Relaxed surfaces of KLa3Hf4Te2Sb2O24 (P-3)

Miller indices refer to the conventional cell with roughly a = 5.4 Å, c = 21.3 Å. A slab's termination, or an adsorbate's site, needn't be the most stable one. Unless it was free, the lattice is the bulk crystal's, which may come from another functional.

A (10-14) slab (12 Hf, 3 K, 9 La, 72 O, 6 Sb and 6 Te atoms), relaxed in r2SCAN with the first 36 atoms held:
108
Lattice="5.395 0 0 0 28.2731 0 0 0 25.4194" pbc="T T F"
O 1.6 8.69 11.326
O 4.453 1.723 11.488
O 1.652 23.095 11.541
O 3.415 4.586 11.587
O 0.645 11.377 11.571
O 4.461 16.093 11.796
O 3.375 19.004 11.787
O 0.708 25.828 11.787
Te 0 9.627 11.962
Hf 2.698 2.687 12.075
O 4.472 7.914 12.206
Hf 2.698 16.993 12.225
Sb 0 24.009 12.179
O 1.65 0.912 12.408
O 4.461 22.274 12.473
La 0 5.647 12.608
O 1.579 15.354 12.635
K 2.698 12.831 12.71
La 2.698 26.967 12.71
O 3.816 10.308 12.785
La 0 20.015 12.811
O 0.934 3.388 12.946
O 3.745 24.75 13.011
Sb 0 1.653 13.241
Hf 2.698 8.669 13.195
O 0.923 17.748 13.213
Hf 2.698 22.975 13.344
Te 0 16.035 13.457
O 2.02 6.658 13.633
O 0.934 9.569 13.623
O 4.687 28.107 13.632
O 4.75 14.285 13.849
O 1.98 21.076 13.833
O 3.743 2.567 13.879
O 0.942 23.939 13.931
O 3.795 16.972 14.093
O 2.748 13.543 6.979
O 1.616 4.67 8.073
O 3.913 11.149 8.141
O 4.258 26.098 8.125
O 0.84 7.629 8.211
O 3.511 0.602 8.254
O 1.812 19.223 8.296
Te 2.54 12.486 8.397
O 0.803 22.066 8.432
O 1.429 10.902 8.595
Hf 0.154 5.903 8.715
Sb 2.822 27.206 8.822
O 4.393 3.984 8.895
Hf 0.203 20.295 8.918
O 1.81 25.447 8.934
La 2.588 8.745 9.067
O 4.415 18.515 9.075
La 5.274 1.811 9.247
O 0.994 13.305 9.195
K 0.018 15.865 9.227
O 3.612 6.446 9.301
La 2.565 23.12 9.362
O 1.062 27.873 9.383
Sb 2.73 4.683 9.665
Hf 5.212 11.706 9.679
O 3.67 20.868 9.667
Hf 0.024 26.026 9.768
O 3.581 12.951 9.931
Te 2.822 19.091 9.895
O 2.024 2.86 10.14
O 4.644 9.714 10.209
O 2.159 17.344 10.282
O 4.711 24.151 10.315
O 1.077 5.657 10.464
O 3.735 27.094 10.536
O 1.184 20.052 10.64
O 4.211 5.61 14.779
O 1.66 26.841 14.883
O 4.318 20.005 14.955
O 0.684 1.511 15.104
O 3.236 8.318 15.137
O 0.751 15.948 15.21
O 3.371 22.802 15.279
Te 2.573 6.571 15.525
O 1.814 12.711 15.488
Hf 0.183 13.956 15.74
Hf 5.372 27.909 15.651
O 1.725 4.794 15.753
Sb 2.665 20.979 15.754
O 4.333 26.062 16.037
La 2.83 2.542 16.058
O 1.783 19.216 16.119
K 5.377 9.797 16.192
O 4.401 12.357 16.225
La 0.121 23.85 16.172
O 0.981 7.147 16.344
La 2.807 16.917 16.353
O 3.585 0.215 16.486
Hf 5.192 5.367 16.502
O 1.002 21.678 16.525
Sb 2.573 26.729 16.598
Hf 5.241 19.759 16.704
O 3.966 14.76 16.825
O 4.592 3.596 16.987
Te 2.855 13.176 17.023
O 3.583 6.439 17.123
O 4.555 18.033 17.209
O 1.884 25.06 17.166
O 1.482 14.513 17.278
O 3.779 20.992 17.347
O 1.137 27.837 17.295
O 2.647 12.119 18.44

A (0001) slab (8 Hf, 2 K, 6 La, 48 O, 4 Sb and 4 Te atoms), relaxed in r2SCAN:
72
Lattice="5.395 0 0 0 9.3445 0 0 0 36.8553" pbc="T T F"
K 0.04 9.28 8.142
O 4.295 1.692 9.642
O 1.747 2.761 9.591
O 2.103 0.063 9.655
O 4.761 4.802 9.652
O 1.55 6.482 9.661
O 4.443 7.542 9.716
Hf 0.016 3.138 10.555
Te 2.706 1.553 10.698
Te 5.394 6.227 10.723
Hf 2.688 7.758 10.716
O 1.11 1.719 11.823
O 3.638 2.877 11.79
O 0.715 4.762 11.815
O 3.363 0.118 11.862
O 3.792 6.324 11.859
O 0.893 7.543 11.89
La 0.013 0.057 13.285
La 2.691 4.607 13.276
O 4.685 4.604 14.737
O 1.801 6.402 14.741
O 4.376 7.688 14.746
O 4.424 1.762 14.758
O 1.624 2.954 14.753
O 1.979 9.278 14.762
Hf 0.022 6.229 15.813
Sb 2.719 7.784 15.846
Hf 2.678 1.554 15.891
Sb 5.376 3.113 15.869
O 0.908 1.74 16.975
O 3.72 3.005 16.968
O 0.711 4.61 16.952
O 3.676 6.436 16.952
O 1.076 7.623 16.959
O 3.406 9.279 16.974
La 2.69 4.727 18.423
La 0.008 9.29 18.432
O 1.986 0.062 19.904
O 4.373 1.667 19.887
O 1.789 2.933 19.88
O 4.687 4.738 19.881
O 1.622 6.394 19.897
O 4.417 7.581 19.903
Sb 2.717 1.559 20.986
Hf 0.019 3.118 20.964
Sb 5.373 6.233 21.01
Hf 2.676 7.788 21.042
O 3.408 0.068 22.118
O 1.073 1.719 22.102
O 3.668 2.91 22.097
O 0.718 4.738 22.093
O 3.717 6.329 22.11
O 0.897 7.615 22.115
La 0.006 0.065 23.579
La 2.684 4.615 23.57
O 1.588 2.953 25.032
O 4.729 4.555 24.993
O 1.805 6.473 24.965
O 4.3 7.693 24.997
O 1.983 9.255 25.04
O 4.454 1.796 25.065
Hf 0.009 6.259 26.139
Te 2.698 7.789 26.132
Te 5.387 3.12 26.158
Hf 2.682 1.535 26.301
O 3.65 6.475 27.139
O 3.797 2.98 27.213
O 0.595 4.609 27.2
O 1.147 7.535 27.195
O 3.331 9.215 27.203
O 0.951 1.911 27.264
K 2.657 4.737 28.713

A (11-20) slab (16 Hf, 4 K, 12 La, 96 O, 8 Sb and 8 Te atoms), relaxed in r2SCAN with the first 56 atoms held:
144
Lattice="9.3445 0 0 0 21.2153 0 0 0 25.9688" pbc="T T F"
O 9.28 6.929 10.918
O 0.061 12.073 10.928
O 0.106 1.844 10.99
O 9.243 17.193 10.958
K 4.672 0 11.636
Hf 7.787 2.802 11.636
Te 1.557 2.898 11.636
La 4.672 5.457 11.636
Hf 1.557 8.031 11.636
Sb 7.787 8.036 11.636
La 4.672 10.608 11.636
Sb 1.557 13.179 11.636
Hf 7.787 13.184 11.636
La 4.672 15.758 11.636
Te 7.787 18.317 11.636
Hf 1.557 18.413 11.636
O 0.101 4.022 12.313
O 9.283 9.143 12.344
O 9.238 19.372 12.281
O 0.065 14.286 12.353
O 2.872 4.022 12.558
O 6.426 9.143 12.577
O 2.925 14.286 12.57
O 6.503 19.372 12.57
O 6.371 4.022 12.733
O 2.98 9.143 12.683
O 6.355 14.286 12.682
O 2.948 19.372 12.754
O 1.724 1.844 13.215
O 7.645 17.193 13.236
O 7.662 6.929 13.287
O 1.692 12.073 13.285
O 7.514 1.844 13.399
O 1.747 6.929 13.399
O 7.591 12.073 13.392
O 1.8 17.193 13.411
O 4.608 6.929 13.616
O 4.734 12.073 13.625
O 4.778 1.844 13.688
O 4.571 17.193 13.656
K 0 0 14.333
Hf 3.115 2.802 14.333
Te 6.23 2.898 14.333
La 0 5.457 14.333
Sb 3.115 8.036 14.333
Hf 6.23 8.031 14.333
La 0 10.608 14.333
Hf 3.115 13.184 14.333
Sb 6.23 13.179 14.333
La 0 15.758 14.333
Te 3.115 18.317 14.333
Hf 6.23 18.413 14.333
O 4.773 4.022 15.011
O 4.611 9.143 15.041
O 4.566 19.372 14.978
O 4.737 14.286 15.051
O 7.393 3.075 7.641
O 1.577 3.238 7.734
O 1.657 11.876 8.034
O 7.62 16.887 8.039
O 1.933 17.009 7.974
O 7.703 6.776 8.062
O 1.729 7.005 8.127
O 4.617 7.025 8.13
O 4.737 12.073 8.098
O 7.668 12.153 8.071
K 9.248 1.22 8.189
O 4.739 2.145 8.181
O 4.515 18.969 8.331
La 0.084 5.485 8.741
Hf 3.016 3.083 8.902
Hf 6.314 7.751 8.941
Hf 3.054 12.818 8.936
Hf 6.307 17.911 8.927
Te 6.176 3.088 8.978
Sb 3.144 7.917 9.013
La 9.327 10.711 8.995
Sb 6.222 12.934 9.002
Te 3.175 17.815 9.03
La 9.301 15.733 9.085
O 4.66 16.623 9.145
O 4.755 4.293 9.49
O 4.587 9.153 9.569
O 4.774 14.046 9.713
O 2.199 19.237 9.836
O 1.804 9.145 9.889
O 7.603 9.094 9.942
O 1.718 14.187 9.909
O 7.55 14.257 9.866
O 7.498 19.224 9.972
O 7.384 4.165 10.089
O 1.759 4.186 10.211
O 6.498 1.789 10.331
O 2.785 1.88 10.56
O 3.048 6.908 10.692
O 6.448 11.925 10.663
O 2.908 11.976 10.735
O 2.719 16.951 10.715
O 6.347 6.919 10.757
O 6.485 17.135 10.832
O 7.532 4.08 15.137
O 1.764 9.239 15.234
O 7.669 14.296 15.211
O 1.953 4.264 15.254
O 7.569 9.29 15.306
O 1.624 14.308 15.277
O 1.887 19.335 15.409
O 7.519 19.426 15.637
O 2.913 17.029 15.758
O 6.632 17.051 15.88
O 6.519 1.991 15.997
O 6.413 12.122 16.027
O 2.474 1.978 16.133
O 2.954 7.029 16.06
O 6.467 6.958 16.103
O 2.868 12.07 16.08
O 9.243 7.17 16.256
O 0.085 12.062 16.399
O 9.262 16.922 16.478
O 0.013 4.592 16.824
Te 1.497 3.4 16.939
La 4.715 5.483 16.883
Hf 7.71 3.304 17.041
Sb 7.795 8.282 16.966
Hf 1.619 8.397 17.033
La 4.689 10.504 16.974
Sb 1.529 13.299 16.956
Hf 7.703 13.464 17.028
Te 7.841 18.127 16.991
Hf 1.656 18.133 17.067
La 4.588 15.73 17.228
O 0.158 2.247 17.637
O 0.055 14.191 17.839
O 2.943 14.21 17.842
O 9.277 19.07 17.788
K 4.769 19.996 17.779
O 6.397 4.329 17.929
O 6.349 9.062 17.897
O 9.28 9.142 17.871
O 3.015 9.339 17.935
O 6.313 14.44 17.907
O 2.739 4.206 17.995
O 3.095 17.977 18.235
O 6.624 18.14 18.327

A (11-22) slab (16 Hf, 4 K, 12 La, 96 O, 8 Sb and 8 Te atoms), relaxed in r2SCAN with the first 64 atoms held:
144
Lattice="9.3445 0 0 0 21.8905 0 0 0 28.8564" pbc="T T F"
O 0.106 2.293 12.041
O 7.62 20.379 12.045
O 4.734 12.855 12.074
Hf 7.787 3.381 12.43
Te 1.557 3.474 12.407
Hf 3.115 14.107 12.486
Sb 6.23 14.102 12.487
O 0.101 4.73 12.786
O 4.737 15.352 12.91
O 2.872 4.79 13.024
O 7.662 7.787 13.014
O 2.973 18.387 13.049
K 4.672 0.665 13.121
O 1.747 7.815 13.122
La 0 11.61 13.121
O 7.597 15.405 13.12
O 6.371 4.833 13.193
O 1.682 15.433 13.228
O 6.472 18.43 13.218
O 4.608 7.868 13.332
O 9.243 18.49 13.456
Sb 3.115 9.118 13.755
Hf 6.23 9.113 13.756
Te 7.787 19.746 13.835
Hf 1.557 19.839 13.812
O 1.724 2.841 14.197
O 4.611 10.365 14.168
O 9.238 20.928 14.201
O 7.514 2.886 14.376
La 0 6.619 14.39
O 1.754 10.422 14.395
O 6.365 13.436 14.359
O 7.652 10.449 14.498
O 2.919 13.463 14.462
La 4.672 17.266 14.466
O 6.503 20.999 14.481
O 4.778 2.957 14.656
O 0.061 13.52 14.688
O 2.948 21.044 14.659
Hf 3.115 4.046 15.045
Te 6.23 4.139 15.021
Sb 1.557 14.767 15.102
Hf 7.787 14.772 15.1
O 4.773 5.395 15.401
O 0.065 16.017 15.524
O 7.544 5.455 15.638
O 2.99 8.452 15.628
K 0 1.33 15.735
O 6.419 8.48 15.737
La 4.672 12.275 15.735
O 2.925 16.07 15.734
O 7.645 19.052 15.663
O 1.699 5.498 15.808
O 6.355 16.098 15.842
O 1.8 19.095 15.832
O 9.28 8.533 15.947
O 4.571 19.155 16.07
Hf 1.557 9.778 16.37
Sb 7.787 9.783 16.369
Te 3.115 20.411 16.45
Hf 6.23 20.504 16.426
O 6.396 3.506 16.812
O 9.283 11.03 16.783
O 4.566 21.592 16.815
O 9.169 18.882 7.838
O 6.571 16.96 7.999
O 2.924 16.796 8.128
Hf 1.611 18.036 8.707
Te 7.83 17.979 8.831
O 9.3 16.824 9.226
O 6.346 11.913 9.313
O 0.071 12.129 9.345
O 2.994 12.184 9.285
O 6.919 19.576 9.3
La 4.635 16.026 9.389
O 2.779 19.554 9.376
Hf 7.724 13.063 9.956
Sb 1.563 13.187 9.99
K 8.442 0.471 10.423
O 0.102 14.439 10.378
O 3.027 7.118 10.538
O 6.348 7.342 10.512
La 4.66 11.047 10.531
O 2.862 14.688 10.507
O 9.277 7.284 10.616
O 6.404 14.637 10.57
O 7.343 17.509 10.662
O 1.758 17.774 10.757
O 4.534 17.874 10.83
O 2.573 3.038 10.992
Hf 1.617 8.242 11.175
Sb 7.783 8.391 11.176
Te 3.071 19.138 11.214
Hf 6.223 19.187 11.221
O 6.769 2.388 11.266
O 9.24 9.718 11.435
O 4.55 20.305 11.499
La 4.675 6.112 11.676
O 6.462 9.796 11.799
La 9.324 16.449 11.767
O 2.932 9.757 11.865
O 1.765 12.648 11.861
O 7.591 12.717 11.918
O 1.838 20.405 11.878
O 6.426 11.168 16.938
O 2.834 3.48 16.978
O 2.907 11.237 16.996
O 1.741 14.128 16.991
La 4.692 7.436 17.09
O 7.555 14.089 17.058
La 9.342 17.773 17.18
O 0.122 3.58 17.357
O 4.777 14.167 17.421
Te 1.602 4.747 17.642
Hf 7.794 4.698 17.636
O 7.248 21.497 17.59
Sb 6.234 15.494 17.68
Hf 3.055 15.643 17.682
O 2.1 20.847 17.864
O 0.138 6.011 18.026
O 2.914 6.111 18.099
O 6.674 6.376 18.195
O 4.74 16.601 18.241
O 1.81 9.197 18.349
O 7.612 9.248 18.286
La 0.012 12.838 18.325
O 7.669 16.543 18.345
O 1.645 16.767 18.318
K 5.575 1.524 18.433
O 4.57 9.446 18.479
Sb 3.109 10.698 18.866
Hf 6.292 10.822 18.901
O 1.893 4.331 19.48
La 0.037 7.859 19.468
O 4.601 11.756 19.511
O 7.67 11.972 19.543
O 7.098 4.309 19.556
O 4.717 7.061 19.631
O 1.678 11.701 19.571
Te 6.187 5.906 20.025
Hf 3.061 5.849 20.15
O 1.748 7.089 20.728
O 7.446 6.925 20.857
O 4.848 5.003 21.018

A (10-14) slab (12 Hf, 3 K, 9 La, 72 O, 6 Sb and 6 Te atoms), relaxed in r2SCAN:
108
Lattice="5.395 0 0 0 28.2731 0 0 0 27.3858" pbc="T T F"
O 4.979 0.011 8.767
O 4.284 3.957 9.068
O 1.548 10.762 9.077
O 3.55 6.751 9.169
O 0.752 13.721 9.2
O 3.703 16.903 9.155
Te 2.272 18.372 9.164
O 1.765 25.59 9.196
O 0.906 0.214 9.385
O 1.212 16.831 9.637
Hf 0.083 12.006 9.707
O 1.851 3.361 9.831
Sb 2.861 5.1 9.758
Hf 0.078 26.55 9.797
O 4.319 10.084 9.897
O 0.657 19.279 9.889
O 4.349 24.831 9.882
La 2.515 14.816 10.136
La 2.895 1.113 10.215
O 1.101 5.787 10.318
La 5.218 7.947 10.321
O 3.556 12.543 10.326
K 0.164 21.95 10.312
Hf 4.956 17.697 10.587
Hf 0.085 3.96 10.678
Sb 2.66 10.789 10.664
O 3.26 18.905 10.712
Te 2.759 25.353 10.807
O 3.63 27.096 10.763
O 2.197 23.558 11.109
O 1.939 8.988 11.181
O 4.78 2.083 11.256
O 4.449 15.759 11.407
O 3.775 5.001 11.478
O 1.016 11.796 11.461
O 1.125 26.246 11.556
O 1.79 1.071 12.43
O 4.32 7.854 12.548
O 1.534 14.887 12.469
O 0.408 17.573 12.5
O 3.346 10.72 12.573
O 3.454 25.158 12.632
O 0.81 3.759 12.659
O 4.453 22.124 12.659
Sb 0.121 1.958 13.1
Hf 2.572 8.876 13.144
Te 5.32 15.835 13.108
Hf 2.76 23.18 13.071
O 1.613 21.53 13.331
O 4.602 0.208 13.398
O 1.528 7.066 13.438
O 4.463 14.089 13.493
La 5.331 11.825 13.61
La 2.698 4.871 13.693
K 2.698 19.008 13.693
La 0.064 26.19 13.776
O 3.867 2.677 13.947
O 0.932 23.927 13.893
O 0.793 9.535 13.987
O 3.782 16.485 14.055
Hf 2.823 0.867 14.242
Sb 5.274 7.785 14.286
Hf 2.635 14.835 14.314
Te 0.075 22.181 14.278
O 4.585 5.983 14.727
O 0.942 15.892 14.727
O 1.075 1.888 14.838
O 1.941 12.858 14.754
O 2.049 27.296 14.813
O 4.987 20.443 14.886
O 3.862 23.129 14.917
O 3.605 8.672 14.956
O 4.27 11.77 15.83
O 1.62 4.741 15.908
O 4.379 26.22 15.925
O 0.946 22.257 15.979
O 0.615 7.66 16.13
O 3.456 0.755 16.204
O 3.198 14.458 16.277
O 1.765 10.92 16.623
Te 2.636 12.662 16.579
Hf 5.31 5.782 16.708
O 2.135 19.111 16.674
Sb 2.735 27.227 16.722
Hf 0.439 20.319 16.798
La 0.177 1.795 17.065
O 4.294 3.956 17.067
K 5.231 16.065 17.074
O 1.839 25.473 17.06
La 2.5 8.63 17.171
La 2.88 23.2 17.249
O 1.046 13.184 17.504
O 4.738 18.736 17.497
O 1.077 27.931 17.489
Sb 2.534 4.642 17.628
O 3.544 6.381 17.554
Hf 5.317 11.465 17.589
O 4.183 21.185 17.748
Hf 5.312 26.01 17.679
O 4.489 9.528 18.001
O 1.845 2.991 18.217
O 3.63 12.426 18.19
Te 3.123 19.644 18.222
O 1.692 21.113 18.231
O 4.643 24.294 18.186
O 1.111 5.786 18.318
O 3.847 27.253 18.309
O 0.416 9.732 18.618

A (01-12) slab (12 Hf, 3 K, 9 La, 72 O, 6 Sb and 6 Te atoms), relaxed in r2SCAN:
108
Lattice="5.395 0 0 0 23.1821 0 0 0 28.4649" pbc="T T F"
O 3.374 20.635 7.769
O 1.159 9.098 7.901
Te 4.964 19.559 8.001
Sb 2.781 8.156 8.368
O 0.644 15.271 8.35
O 2.682 2.57 8.45
La 2.273 16.604 8.607
O 0.535 21.025 8.702
O 4.366 7.13 8.772
O 3.758 9.712 9.007
O 1.162 18.567 8.981
O 2.456 1.542 9.387
O 4.513 12.856 9.361
Hf 2.31 20.273 9.44
O 3.967 18.832 9.5
Hf 0.084 8.671 9.653
K 5.222 0.223 9.931
O 1.856 7.64 10
Hf 5.386 14.42 10.03
O 3.778 15.759 10.102
Hf 2.882 3.353 10.345
O 1.323 4.728 10.31
La 2.959 11.639 10.33
O 3.194 21.647 10.604
O 0.765 10.313 10.719
O 4.752 2.63 10.79
O 1.784 13.687 10.803
O 1.215 16.242 10.937
O 4.021 4.967 11.204
O 1.812 19.696 11.466
O 4.747 8.303 11.588
Te 0.25 4.021 11.735
Sb 2.737 15.182 11.707
La 5.322 18.156 11.85
O 1.793 2.899 11.995
O 4.371 14.141 12.041
La 2.801 6.792 12.106
O 1.062 22.3 12.145
O 3.938 10.976 12.36
Te 2.625 21.229 12.389
Sb 0.16 9.839 12.564
O 3.377 16.88 12.585
O 0.804 5.61 12.775
O 4.237 20.219 12.835
O 1.814 8.865 13.051
O 3.59 22.695 13.117
O 1.138 11.402 13.319
O 4.938 3.525 13.449
O 1.914 14.828 13.458
Hf 5.328 21.9 13.783
Hf 2.836 10.376 14.022
O 1.74 20.723 14.051
K 2.698 1.883 14.232
La 0 13.474 14.232
O 0.746 17.578 14.154
O 4.649 9.371 14.311
O 3.655 6.225 14.413
Hf 2.559 16.573 14.443
Hf 0.067 5.049 14.682
O 0.457 0.242 15.016
O 3.481 12.121 15.007
O 4.257 15.547 15.146
O 1.805 4.254 15.348
O 3.581 18.084 15.414
O 1.158 6.729 15.63
O 4.592 21.339 15.69
O 2.018 10.068 15.88
Sb 5.236 17.109 15.901
Te 2.77 5.72 16.076
O 1.457 15.973 16.105
O 4.333 4.648 16.32
O 1.024 12.808 16.424
La 2.594 20.156 16.359
O 3.602 0.868 16.47
La 0.073 8.793 16.615
Te 5.145 22.928 16.73
Sb 2.658 11.766 16.758
O 0.648 18.646 16.877
O 3.583 7.252 16.999
O 1.374 21.982 17.261
O 4.18 10.707 17.528
O 0.643 1.137 17.675
O 3.611 13.262 17.662
O 4.63 16.635 17.746
O 2.201 5.302 17.861
Hf 2.513 0.414 18.12
La 2.436 15.309 18.135
O 4.073 22.22 18.155
O 1.618 11.19 18.363
Hf 0.009 12.528 18.435
K 0.173 3.544 18.534
O 3.539 19.309 18.465
Hf 5.311 18.278 18.812
Hf 3.085 6.676 19.025
O 1.428 8.117 18.964
O 2.939 2.225 19.078
O 0.882 14.093 19.103
O 4.233 8.382 19.484
O 1.637 17.237 19.458
O 1.029 19.819 19.692
O 4.86 5.923 19.763
La 3.122 10.345 19.858
O 2.713 1.197 20.014
O 4.751 11.677 20.114
Sb 2.614 18.792 20.097
Te 0.431 7.389 20.464
O 4.236 17.85 20.564
O 2.021 6.314 20.696

A (11-21) slab (16 Hf, 4 K, 12 La, 96 O, 8 Sb and 8 Te atoms), relaxed in r2SCAN with the first 57 atoms held:
144
Lattice="9.3445 0 0 -4.6722 21.3861 0 0 0 27.5068" pbc="T T F"
O 6.371 4.469 11.659
O 7.662 7.422 11.842
La 0 16.312 11.766
O 1.747 7.437 11.953
O 4.566 19.979 11.95
Hf 3.115 13.759 12.09
Sb 6.23 13.754 12.091
O 4.608 7.464 12.168
O 1.83 20.015 12.237
O 1.724 2.368 12.412
La 0 11.203 12.415
O -1.724 20.039 12.419
O 7.514 2.392 12.594
Hf 6.23 8.648 12.74
Sb 3.115 8.653 12.74
O 4.737 14.943 12.663
O 4.778 2.428 12.881
O -1.747 14.97 12.878
O 1.682 14.984 12.989
La 0 6.094 13.065
O 2.973 17.938 13.172
O 4.611 9.839 13.303
O -2.872 17.96 13.345
Hf 3.115 3.46 13.4
Te 6.23 3.556 13.388
O 1.754 9.869 13.534
O -1.692 9.882 13.64
O -0.101 17.991 13.589
K 0 0.68 13.753
O 4.773 4.756 13.918
O 6.365 12.865 13.867
O 2.919 12.878 13.972
Te -1.557 19.191 14.119
Hf 1.557 19.287 14.107
O 7.544 4.787 14.161
O 0.061 12.908 14.204
O 1.699 4.809 14.335
La 4.672 16.653 14.442
O 2.99 7.763 14.518
O 6.419 7.777 14.629
O -0.106 20.319 14.626
O -0.065 7.804 14.844
Hf -1.557 14.1 14.766
Sb 1.557 14.094 14.767
O -2.842 20.356 14.913
O 6.396 2.709 15.088
La 4.672 11.544 15.091
O 2.948 20.379 15.095
O 2.842 2.732 15.27
O 0.065 15.283 15.339
Sb -1.557 8.993 15.416
Hf 1.557 8.988 15.416
O 0.106 2.768 15.557
O 2.925 15.311 15.554
La 4.672 6.435 15.741
O -2.99 15.325 15.665
O -1.699 18.278 15.848
O -2.749 17.113 7.969
O 2.942 16.998 8.052
O -0.165 19.115 8.111
K 8.598 0.367 8.665
O 6.33 12.017 8.676
O 0.064 12.227 8.711
O 2.988 12.303 8.668
Hf 1.614 18.096 8.82
Te -1.516 18.05 8.925
La 4.629 15.989 9.249
O -0.036 16.862 9.162
O 2.986 7.083 9.285
O 6.327 7.235 9.327
O -0.089 7.27 9.335
O 2.696 3.222 9.401
Hf -1.62 13.066 9.455
Sb 1.548 13.193 9.504
O -2.517 19.55 9.536
O 6.75 2.042 9.602
O 2.796 19.566 9.681
La 4.645 10.997 9.781
Hf 1.587 8.125 10.084
Sb -1.587 8.239 10.087
O 0.102 14.385 10.07
O 0.182 2.192 10.19
O 2.882 14.607 10.197
La 4.603 5.953 10.308
O -2.961 14.541 10.252
O -0.127 9.531 10.534
Hf 7.732 3.103 10.738
O -1.95 17.398 10.701
Te 1.552 3.373 10.784
O 1.812 17.579 10.793
O 2.928 9.524 10.936
O 6.434 9.553 10.852
O 4.56 17.693 10.879
K 4.921 0.536 10.99
O 0.097 4.573 11.077
O 1.776 12.393 11.273
O -1.761 12.453 11.343
Te 3.106 18.858 11.463
Hf -3.095 18.966 11.461
O 4.739 12.569 11.555
O 2.753 4.628 11.685
O 1.962 18.105 15.779
O -0.067 10.189 15.925
Hf 7.767 3.751 16.086
Te 1.569 3.871 16.062
O 6.427 10.292 16.147
O 2.901 10.357 16.212
O 4.6 18.143 16.406
O 0.095 5.051 16.608
O -1.781 13.178 16.626
O 1.741 13.228 16.567
O 2.846 5.185 16.705
Te 3.156 19.37 16.715
O 6.628 5.354 16.796
Hf -3.042 19.631 16.825
O 4.785 13.216 16.949
O -1.713 8.219 17.246
La 0.005 16.872 17.24
O 1.782 8.163 17.302
O 4.567 8.373 17.42
Sb -3.1 14.494 17.415
Hf 3.057 14.644 17.432
O 4.501 20.51 17.37
K 4.828 0.32 17.614
La 0.018 11.756 17.726
O 1.864 3.205 17.826
O 7.112 3.183 17.964
Sb 3.118 9.561 17.992
Hf 6.286 9.682 18.044
O 1.894 19.557 17.998
O -1.768 20.075 18.046
O -1.658 15.479 18.17
O 4.749 15.464 18.171
O 1.661 15.712 18.189
O 4.683 5.878 18.305
La 0.028 6.713 18.269
Te 6.158 4.703 18.576
Hf 3.028 4.63 18.693
O 1.687 10.479 18.814
O 4.603 10.53 18.777
O -1.674 10.749 18.815
O 4.816 3.656 19.422
O 1.726 5.783 19.441
O 7.398 5.649 19.516

A (01-13) slab (12 Hf, 3 K, 9 La, 72 O, 6 Sb and 6 Te atoms), relaxed in r2SCAN with the first 44 atoms held:
108
Lattice="5.395 0 0 -2.6975 25.4275 0 0 0 28.6613" pbc="T T F"
O -0.942 11.039 12.022
O 3.406 7.662 12.225
O 2.052 24.332 12.21
Te 0 18.717 12.314
La 2.698 15.723 12.425
Sb 0 12.713 12.547
O 3.62 1.772 12.6
O 0.934 20.305 12.804
O 1.65 11.715 13.045
Hf 0 0.621 13.07
O 1.6 17.857 13.052
O 0.718 14.459 13.183
K 0 22.852 13.315
O 1.98 5.817 13.448
O 1.098 2.419 13.579
O 1.048 8.561 13.586
Hf 2.698 19.655 13.56
O -0.934 25.399 13.826
O -0.923 18.504 14.03
Sb 2.698 7.564 14.083
La 0 4.553 14.205
Te 2.698 1.56 14.316
O -0.708 12.614 14.406
O -2.052 21.372 14.42
O 3.639 9.237 14.609
O 3.632 15.458 14.694
O 4.277 0.588 14.759
O 4.349 6.709 14.797
O 3.375 3.3 14.912
Hf 0 14.434 15.143
La 2.698 11.426 15.264
Hf 0 8.418 15.385
O 2.02 19.552 15.617
O 1.046 16.143 15.731
O 1.763 7.394 15.834
O 1.118 22.264 15.77
O 1.756 13.615 15.92
O 2.052 1.48 16.108
O 0.708 10.237 16.123
Te 2.698 21.292 16.212
La 0 18.299 16.324
Sb 2.698 15.288 16.446
O 0.923 4.348 16.498
O -1.763 22.88 16.703
O 2.522 14.612 7.604
O 0.885 16.965 7.9
O -0.468 21.861 8.376
O 3.446 17.734 8.527
Te 2.441 16.137 8.573
O -1.556 24.857 8.857
La -0.478 13.456 9.088
Hf -0.045 23.441 9.248
O 3.467 12.006 9.322
K 2.776 20.58 9.274
O 4.593 3.291 9.557
O -1.43 15.55 9.649
Hf -0.219 17.28 9.598
O 1.174 25.377 9.71
O 3.845 6.044 9.79
O 1.865 22.942 9.798
O 1.405 15.945 10.157
La 2.803 1.922 10.327
Sb -0.108 4.857 10.344
Te 2.766 24.498 10.401
O 0.631 18.83 10.484
O 0.896 6.583 10.667
O 1.862 9.905 10.676
O 1.652 4.12 10.815
O 0.97 12.864 10.794
O -1.11 23.428 10.952
O 0.705 0.817 11.105
Hf 2.657 11.611 11.11
Hf 2.678 5.902 11.403
La 0.078 8.864 11.405
O 3.817 13.586 11.732
O -0.747 17.056 11.664
O -1.582 19.671 11.848
O 4.387 4.767 12.075
O -1.062 14.241 16.925
O -1.096 20.377 16.894
Hf 2.681 3.142 17.002
O 3.431 16.977 17.173
O -0.691 8.287 17.326
K 2.535 25.159 17.326
O 3.772 5.016 17.451
O 3.814 11.132 17.464
Hf 0.074 22.243 17.462
O 1.732 21.022 17.858
La 2.669 7.175 17.994
Sb 0.052 10.018 18.04
O 4.389 2.666 18.059
Te 0.033 4.249 18.144
O 1.981 15.109 18.305
O 0.446 23.844 18.356
O 0.89 17.894 18.636
O 1.528 3.219 18.686
O 1.711 9.17 18.679
O 0.967 11.662 18.682
O 0.535 5.806 18.973
La -0.143 13.827 19.039
Hf 2.657 16.911 19.115
Hf 2.883 11.035 19.221
O 4.354 9.713 19.625
O -1.02 15.933 19.898
O -1.642 18.518 19.852
O 3.561 12.656 19.97
Sb -0.035 17.565 20.318
O 1.564 16.634 20.886
